Relaxed structures from a DFT study of Al(EtCp) adsorbed on Al/Co-terminated CoAl(110)

They can include metastable forms and reference structures, such as a clean host or a free molecule. Learned potentials proposed many of the starting structures, and made any amorphous part.

A slab (Al33C7Co32H9), relaxed in rev-vdW-DF2 with the first 32 atoms held:
81
Lattice="9.8332 0 0 -3.2777 9.2708 0 0 0 25" pbc="T T F"
Al 0 0 6
Co 2.458 0 6
Al 4.917 0 6
Co 7.375 0 6
Co -0.819 2.318 6
Al 1.639 2.318 6
Co 4.097 2.318 6
Al 6.555 2.318 6
Al -1.639 4.635 6
Co 0.819 4.635 6
Al 3.278 4.635 6
Co 5.736 4.635 6
Co -2.458 6.953 6
Al 0 6.953 6
Co 2.458 6.953 6
Al 4.917 6.953 6
Co 0.819 1.159 8.007
Al 3.278 1.159 8.007
Co 5.736 1.159 8.007
Al 8.194 1.159 8.007
Al 0 3.477 8.007
Co 2.458 3.477 8.007
Al 4.917 3.477 8.007
Co 7.375 3.477 8.007
Co -0.819 5.794 8.007
Al 1.639 5.794 8.007
Co 4.097 5.794 8.007
Al 6.555 5.794 8.007
Al -1.639 8.112 8.007
Co 0.819 8.112 8.007
Al 3.278 8.112 8.007
Co 5.736 8.112 8.007
Al 0 0.001 10.008
Al 4.916 0 10.024
Co 7.372 0.005 9.997
Al 1.648 2.311 10.019
Co 4.103 2.317 9.999
Al 6.553 2.316 10.031
Co 9.012 2.321 9.995
Al -1.638 4.637 10.019
Co 0.817 4.638 9.999
Al 3.277 4.636 10.01
Co 5.738 4.633 9.996
Co -2.456 6.953 9.996
Al -0.001 6.953 10.036
Co 2.451 6.954 9.999
Al 4.905 6.96 10.018
Co -0.817 9.265 9.999
Co 0.82 1.128 11.936
Co 2.487 3.487 11.938
Co 4.064 5.785 11.936
Co 5.733 8.144 11.934
Co 5.731 1.153 11.958
Co 7.395 3.508 11.978
Co -0.848 5.759 11.991
Co 0.823 8.12 11.957
Al 3.271 1.164 12.145
Al 8.189 1.184 12.136
Al 0.054 3.437 12.07
Al 6.495 5.836 12.058
Al 3.283 8.108 12.143
Al 4.94 3.481 12.152
Al 1.612 5.792 12.157
Al -1.635 8.088 12.155
Al 8.152 4.611 13.942
H 6.594 1.815 14.929
H 9.004 1.031 15.099
H 5.746 4.567 15.692
H 7.305 6.771 15.74
C 7.189 1.997 15.846
C 7.668 3.421 15.84
C 6.832 4.578 15.776
C 7.653 5.742 15.807
C 8.302 0.956 15.946
H 0.075 3.262 15.895
C -0.815 3.888 15.876
C -0.824 5.317 15.866
H 0.051 5.962 15.856
H 4.601 9.212 15.928
H 6.485 1.873 16.687
H 8.879 1.071 16.876

A slab (Al33C7Co32H9), relaxed in rev-vdW-DF2 with the first 32 atoms held:
81
Lattice="9.8332 0 0 -3.2777 9.2708 0 0 0 25" pbc="T T F"
Al 0 0 6
Co 2.458 0 6
Al 4.917 0 6
Co 7.375 0 6
Co -0.819 2.318 6
Al 1.639 2.318 6
Co 4.097 2.318 6
Al 6.555 2.318 6
Al -1.639 4.635 6
Co 0.819 4.635 6
Al 3.278 4.635 6
Co 5.736 4.635 6
Co -2.458 6.953 6
Al 0 6.953 6
Co 2.458 6.953 6
Al 4.917 6.953 6
Co 0.819 1.159 8.007
Al 3.278 1.159 8.007
Co 5.736 1.159 8.007
Al 8.194 1.159 8.007
Al 0 3.477 8.007
Co 2.458 3.477 8.007
Al 4.917 3.477 8.007
Co 7.375 3.477 8.007
Co -0.819 5.794 8.007
Al 1.639 5.794 8.007
Co 4.097 5.794 8.007
Al 6.555 5.794 8.007
Al -1.639 8.112 8.007
Co 0.819 8.112 8.007
Al 3.278 8.112 8.007
Co 5.736 8.112 8.007
Co 2.465 -0.001 9.999
Al 4.917 0 10.035
Co 7.372 0.001 9.996
Al 1.639 2.317 10.009
Co 4.099 2.316 9.998
Al 6.555 2.316 10.019
Co 9.011 2.32 9.996
Al -1.637 4.637 10.032
Co 0.814 4.636 9.999
Al 3.268 4.642 10.02
Co 5.738 4.633 9.996
Co -2.455 6.948 9.998
Al 0 6.953 10.023
Co 2.455 6.959 9.999
Al 4.916 6.953 10.008
Al -3.267 9.264 10.018
Co 0.851 1.168 11.936
Co 2.428 3.466 11.937
Co 4.097 5.827 11.936
Co 5.737 8.079 11.935
Co 5.762 1.194 11.988
Co 7.353 3.445 11.98
Co -0.814 5.8 11.958
Co 0.815 8.104 11.957
Al 8.254 1.117 12.06
Al 4.86 3.518 12.069
Al 1.646 5.789 12.144
Al 6.56 5.769 12.14
Al -1.645 8.116 12.143
Al 3.303 1.161 12.156
Al -0.024 3.472 12.152
Al 3.273 8.136 12.155
Al 6.583 2.336 13.942
H -1.385 4.921 14.925
H 6.16 5.993 15.138
H 7.103 0.085 15.747
H 8.946 2.059 15.716
H 4.656 1.233 15.836
C 6.897 1.151 15.812
C 7.868 2.195 15.787
C 7.193 3.454 15.844
C 5.61 1.755 15.856
C 5.792 3.172 15.867
H 4.995 3.911 15.876
C 7.851 4.805 15.851
C 6.875 5.973 15.976
H -2.419 6.931 15.963
H -1.256 4.832 16.682
H 6.298 5.918 16.911

A slab (Al33C7Co32H9), relaxed in rev-vdW-DF2 with the first 32 atoms held:
81
Lattice="9.8332 0 0 -3.2777 9.2708 0 0 0 25" pbc="T T F"
Al 0 0 6
Co 2.458 0 6
Al 4.917 0 6
Co 7.375 0 6
Co -0.819 2.318 6
Al 1.639 2.318 6
Co 4.097 2.318 6
Al 6.555 2.318 6
Al -1.639 4.635 6
Co 0.819 4.635 6
Al 3.278 4.635 6
Co 5.736 4.635 6
Co -2.458 6.953 6
Al 0 6.953 6
Co 2.458 6.953 6
Al 4.917 6.953 6
Co 0.819 1.159 8.007
Al 3.278 1.159 8.007
Co 5.736 1.159 8.007
Al 8.194 1.159 8.007
Al 0 3.477 8.007
Co 2.458 3.477 8.007
Al 4.917 3.477 8.007
Co 7.375 3.477 8.007
Co -0.819 5.794 8.007
Al 1.639 5.794 8.007
Co 4.097 5.794 8.007
Al 6.555 5.794 8.007
Al -1.639 8.112 8.007
Co 0.819 8.112 8.007
Al 3.278 8.112 8.007
Co 5.736 8.112 8.007
Al 4.916 0.002 10.034
Co 7.368 0.001 9.998
Al 9.823 0.007 10.02
Al 1.638 2.317 10.009
Co 4.098 2.312 9.999
Al 6.554 2.318 10.021
Co 9.01 2.323 9.998
Co 0.816 4.636 9.995
Al 3.287 4.629 10.019
Co 5.741 4.636 9.999
Al 8.193 4.635 10.033
Co -2.456 6.951 9.998
Al -0.001 6.953 10.018
Co 2.456 6.957 9.996
Al 4.916 6.954 10.009
Co -0.817 9.269 9.998
Co 0.819 1.192 11.936
Co 2.454 3.444 11.937
Co 4.126 5.808 11.937
Co 5.704 8.101 11.937
Co 5.742 1.17 11.956
Co 7.366 3.468 11.955
Co -0.795 5.827 11.985
Co 0.794 8.078 11.986
Al 8.201 1.154 12.145
Al -0.01 3.498 12.148
Al 4.906 3.483 12.141
Al 1.693 5.755 12.053
Al -1.698 8.154 12.066
Al 3.283 1.135 12.156
Al 6.579 5.796 12.153
Al 3.252 8.114 12.151
Al 0.009 6.961 13.943
H 3.533 5.92 14.937
H 1.677 4.206 14.976
H -1.109 4.861 15.698
C 1.846 4.87 15.846
C 3.298 5.341 15.846
C -0.588 5.812 15.784
C 0.831 5.98 15.833
C -1.204 7.098 15.816
H -2.272 7.297 15.757
H 3.98 4.479 15.863
C 1.081 7.386 15.87
H 2.059 7.859 15.868
C -0.171 8.074 15.865
H -0.306 9.153 15.854
H 1.656 4.244 16.735
H 3.519 5.969 16.723

A slab (Al33C7Co32H9), relaxed in rev-vdW-DF2 with the first 32 atoms held:
81
Lattice="9.8332 0 0 -3.2777 9.2708 0 0 0 25" pbc="T T F"
Al 0 0 6
Co 2.458 0 6
Al 4.917 0 6
Co 7.375 0 6
Co -0.819 2.318 6
Al 1.639 2.318 6
Co 4.097 2.318 6
Al 6.555 2.318 6
Al -1.639 4.635 6
Co 0.819 4.635 6
Al 3.278 4.635 6
Co 5.736 4.635 6
Co -2.458 6.953 6
Al 0 6.953 6
Co 2.458 6.953 6
Al 4.917 6.953 6
Co 0.819 1.159 8.007
Al 3.278 1.159 8.007
Co 5.736 1.159 8.007
Al 8.194 1.159 8.007
Al 0 3.477 8.007
Co 2.458 3.477 8.007
Al 4.917 3.477 8.007
Co 7.375 3.477 8.007
Co -0.819 5.794 8.007
Al 1.639 5.794 8.007
Co 4.097 5.794 8.007
Al 6.555 5.794 8.007
Al -1.639 8.112 8.007
Co 0.819 8.112 8.007
Al 3.278 8.112 8.007
Co 5.736 8.112 8.007
Co 2.455 0 9.996
Co 7.381 0 9.999
Al 9.832 0 10.035
Co -0.816 2.316 9.999
Al 1.639 2.318 10.019
Co 4.096 2.321 9.995
Al 6.557 2.319 10.009
Co 0.823 4.634 9.998
Al 3.278 4.637 10.033
Co 5.731 4.637 9.998
Al 8.186 4.642 10.02
Co 2.461 6.948 9.999
Co -2.461 6.959 9.999
Al 0 6.952 10.009
Al 4.917 6.954 10.021
Al 1.649 9.264 10.019
Co 5.767 1.173 11.937
Co 7.346 3.466 11.937
Co -0.818 5.827 11.938
Co 0.818 8.078 11.937
Al 3.335 1.118 12.05
Co 0.845 1.193 11.987
Co 2.437 3.441 11.985
Co 4.104 5.805 11.955
Co 5.729 8.102 11.956
Al -0.056 3.517 12.07
Al 4.895 3.479 12.146
Al 6.564 5.789 12.145
Al 3.27 8.119 12.14
Al 8.22 1.161 12.157
Al 1.647 5.77 12.154
Al -1.648 8.135 12.152
Al 1.652 2.3 13.945
H 4.832 1.642 14.921
H 0.588 8.58 14.942
H 3.28 4.048 15.697
C 4.284 1.27 15.81
C 2.893 1.842 15.817
C 2.565 3.233 15.784
C 1.146 3.373 15.836
H 0.594 4.309 15.794
H 2.111 8.675 15.84
C 1.066 9.016 15.835
H 1.548 0.045 15.854
C 1.658 1.127 15.863
H -0.477 1.825 15.884
C 0.583 2.067 15.88
H 4.826 1.68 16.68
H 0.568 8.607 16.728
